Relaxed crystal structures

HfO2 (P42/mnm), relaxed in r2SCANh:
{"group": "P4_2/mnm", "cell": {"a": 4.83, "c": 3.218}, "sites": [["Hf", "2a", 0, 0, 0], ["O", "4f", 0.3053, 0.3053, 0]]}

HfO2 (P42/mnm), relaxed in PBEsol:
{"group": "P4_2/mnm", "cell": {"a": 4.83, "c": 3.21}, "sites": [["Hf", "2a", 0, 0, 0], ["O", "4f", 0.305, 0.305, 0]]}
